Relaxed point defects in Te3Ta2O14 (P21/c)

Each is one defect in a periodic cell, named by the atoms that it adds and removes. Nearby atoms may have rearranged, and its site needn't be the most stable one. Unless it was free, the lattice is the bulk crystal's, which may come from another functional.

One O vacancy (O111Ta16Te24), relaxed in r2SCAN:
151
Lattice="0.2356 0 -10.6176 -0.3535 9.8253 15.9264 16.8239 0 10.6262" pbc="T T T"
Te 0.122 0.007 -5.314
O 1.908 0.691 -5.15
Te 3.693 0 -4.977
O 0.589 3.366 -4.292
O 4.168 1.56 -3.944
O 6.878 0.899 -2.871
Te 0.066 2.475 -2.673
O 1.849 1.787 -2.438
Te 3.645 2.486 -2.337
O 5.435 3.123 -2.176
O 9.151 1.631 -1.791
Ta 7.192 2.488 -1.783
O 0.52 4.032 -1.639
O 4.115 0.943 -1.305
Ta 9.931 0.033 -0.856
O 3.105 3.362 -0.703
O 11.701 0.643 -0.485
Te 13.503 0.022 -0.327
O 6.816 1.586 -0.219
Te 0.031 0.002 -0.004
Te 0.003 4.912 -0.007
O 1.789 5.591 0.158
Te 3.492 0.019 0.327
Te 3.575 4.906 0.335
O 5.371 4.279 0.492
O 13.971 1.562 0.715
O 9.082 0.85 0.861
O 0.459 3.355 1.021
O 4.055 1.584 1.401
O 16.562 0.913 1.653
Ta 9.868 2.443 1.782
O 7.914 3.304 1.797
O 3.041 4.036 1.96
O 11.635 1.825 2.168
Te 13.426 2.458 2.328
O 6.755 0.9 2.432
Te -0.048 7.363 2.635
Te -0.059 2.476 2.663
O 1.736 1.79 2.756
O 1.736 6.68 2.787
O 10.182 4.035 2.877
Te 3.52 2.49 2.998
O 5.314 3.12 3.162
O 13.905 0.918 3.367
O 9.034 1.628 3.518
Ta 7.074 2.483 3.526
O 0.409 4.025 3.682
O 12.887 3.384 3.931
O 3.992 0.931 4.039
O 4.005 5.826 4.03
O 16.492 1.569 4.29
Ta 9.813 0.028 4.442
Ta 9.815 4.937 4.439
O 7.854 4.085 4.453
O 2.97 3.372 4.609
O 11.577 0.649 4.824
Te 13.37 0.019 4.981
O 6.707 1.582 5.092
O 6.698 6.497 5.095
Te -0.116 4.93 5.306
O 10.126 3.351 5.533
O 1.672 5.605 5.468
Te 3.458 4.922 5.638
O 5.247 4.282 5.804
O 13.845 1.561 6.021
O 8.977 0.85 6.173
Ta 7.011 4.907 6.181
O 8.973 5.763 6.171
O 0.341 8.24 6.343
O 12.83 4.005 6.584
O 3.935 6.462 6.695
O 16.433 0.912 6.936
Ta 9.757 2.451 7.097
O 7.797 3.306 7.106
O 2.913 4.021 7.253
O 2.912 8.926 7.302
O 11.52 1.825 7.482
Te 13.312 2.458 7.634
O 6.647 5.806 7.748
O 15.097 3.146 7.8
Te -0.174 7.362 7.976
O 1.608 6.678 8.147
O 10.067 4.04 8.187
Te 3.39 7.379 8.308
O 5.189 8.011 8.457
O 13.8 0.921 8.678
O 13.78 5.824 8.673
O 8.916 6.543 8.825
Ta 6.95 7.399 8.835
O 0.282 8.929 8.99
O 12.771 3.382 9.239
O 3.882 5.829 9.347
O 16.391 1.591 9.589
O 7.738 4.086 9.761
Ta 9.697 4.942 9.752
O 7.736 8.998 9.762
O 2.869 8.273 9.931
O 11.46 5.562 10.135
Te 13.253 4.929 10.29
O 6.587 6.495 10.402
O 15.036 4.238 10.457
O 10.008 3.352 10.84
O 10.009 8.265 10.842
O 5.135 9.2 11.107
O 13.727 6.471 11.327
Ta 6.895 4.908 11.49
O 8.86 5.764 11.482
Ta 6.895 9.82 11.492
O 0.225 8.272 11.629
O 12.711 4.004 11.893
O 3.831 6.46 11.989
O 16.305 5.808 12.243
Ta 9.64 7.367 12.409
O 7.677 8.218 12.417
O 2.812 8.931 12.565
O 11.404 6.747 12.793
Te 13.2 7.37 12.943
O 14.976 3.147 13.116
O 6.53 5.803 13.058
O 14.986 8.048 13.108
O 9.939 8.954 13.502
Te 3.282 7.375 13.591
O 5.078 8.011 13.754
O 13.669 5.826 13.983
O 8.799 6.541 14.136
Ta 6.836 7.396 14.144
O 0.172 8.934 14.261
O 12.674 8.299 14.552
O 16.255 6.479 14.897
O 7.601 9.001 15.075
O 2.75 8.242 15.204
O 11.342 5.561 15.442
Te 13.135 4.932 15.598
O 14.922 4.245 15.764
O 14.952 9.179 15.771
O 9.882 8.265 16.148
O 4.948 9.246 16.418
O 13.609 6.473 16.638
Ta 6.728 9.813 16.788
O 12.61 8.919 17.2
O 16.184 5.812 17.559
Ta 9.513 7.365 17.714
O 7.543 8.223 17.72
O 11.279 6.749 18.092
Te 13.077 7.369 18.254
O 14.862 8.048 18.428
O 9.824 8.955 18.801
O 12.534 8.299 19.855
O 16.12 6.472 20.22
O 14.802 9.162 21.076
O 12.481 8.918 22.512
